Relaxed surfaces of Cd4F7O3N (C2/m)

Miller indices refer to the conventional cell with roughly a = 5.4 Å, b = 5.4 Å, c = 26.7 Å, beta = 93.3°. A slab's termination, or an adsorbate's site, needn't be the most stable one. Unless it was free, the lattice is the bulk crystal's, which may come from another functional.

A (001) slab (8 Cd, 14 F, 2 N and 6 O atoms), relaxed in r2SCAN+rVV10:
30
Lattice="3.8232 0 0 0.0725 3.8225 0 0 0 39.0997" pbc="T T F"
O 2.977 2.921 7.229
N 3.414 3.349 8.249
O 2.858 0.568 8.844
O 0.623 2.847 8.844
Cd 0.942 0.924 10.213
F 2.847 0.95 11.549
F 1.004 2.829 11.549
Cd 2.912 2.857 12.882
F 2.88 0.947 14.216
F 1.002 2.862 14.216
Cd 0.969 0.951 15.549
F 2.882 0.953 16.883
F 1.008 2.863 16.883
Cd 2.92 2.865 18.216
F 2.886 0.955 19.55
F 1.01 2.867 19.55
Cd 0.975 0.957 20.883
F 2.888 0.959 22.217
F 1.014 2.869 22.217
Cd 2.926 2.871 23.55
F 2.894 0.961 24.884
F 1.016 2.875 24.884
Cd 0.984 0.965 26.217
F 2.892 0.994 27.551
F 1.048 2.873 27.551
Cd 2.954 2.898 28.887
O 3.273 0.976 30.255
O 1.038 3.254 30.255
N 0.482 0.473 30.85
O 0.919 0.901 31.871

A (001) slab (16 Cd, 28 F, 4 N and 12 O atoms), relaxed in r2SCAN+rVV10 with the first 32 atoms held:
60
Lattice="3.8232 0 0 0.0725 3.8225 0 0 0 65.35" pbc="T T F"
F 2.886 0.956 19.55
F 1.01 2.867 19.55
Cd 0.974 0.956 20.89
F 2.886 0.956 22.23
F 1.011 2.867 22.23
Cd 2.922 2.868 23.57
F 2.888 0.956 24.91
F 1.011 2.869 24.91
Cd 0.976 0.958 26.25
F 2.882 0.982 27.591
F 1.037 2.863 27.591
Cd 2.939 2.883 28.936
O 3.262 0.948 30.309
O 1.009 3.243 30.309
N 0.457 0.448 30.897
O 0.89 0.873 31.91
O 2.85 2.796 33.44
N 3.283 3.221 34.453
O 2.73 0.426 35.041
O 0.477 2.721 35.041
Cd 0.801 0.786 36.414
F 2.702 0.806 37.759
F 0.857 2.687 37.759
Cd 2.763 2.711 39.1
F 2.729 0.8 40.44
F 0.851 2.713 40.44
Cd 0.817 0.802 41.78
F 2.729 0.802 43.12
F 0.853 2.713 43.12
Cd 2.765 2.713 44.46
F 2.729 0.802 45.8
F 0.854 2.714 45.8
O 2.977 2.921 7.229
N 3.414 3.349 8.249
O 2.858 0.568 8.844
O 0.623 2.847 8.844
Cd 0.942 0.924 10.213
F 2.847 0.95 11.549
F 1.004 2.829 11.549
Cd 2.912 2.857 12.882
F 2.88 0.947 14.216
F 1.002 2.862 14.216
Cd 0.969 0.951 15.549
F 2.882 0.953 16.883
F 1.008 2.863 16.883
Cd 2.92 2.865 18.216
Cd 0.819 0.804 47.134
F 2.732 0.806 48.467
F 0.857 2.716 48.467
Cd 2.77 2.718 49.801
F 2.738 0.807 51.134
F 0.859 2.722 51.134
Cd 0.827 0.812 52.467
F 2.736 0.84 53.801
F 0.892 2.719 53.801
Cd 2.797 2.745 55.137
O 3.117 0.822 56.506
O 0.881 3.101 56.506
N 0.326 0.32 57.101
O 0.762 0.748 58.121
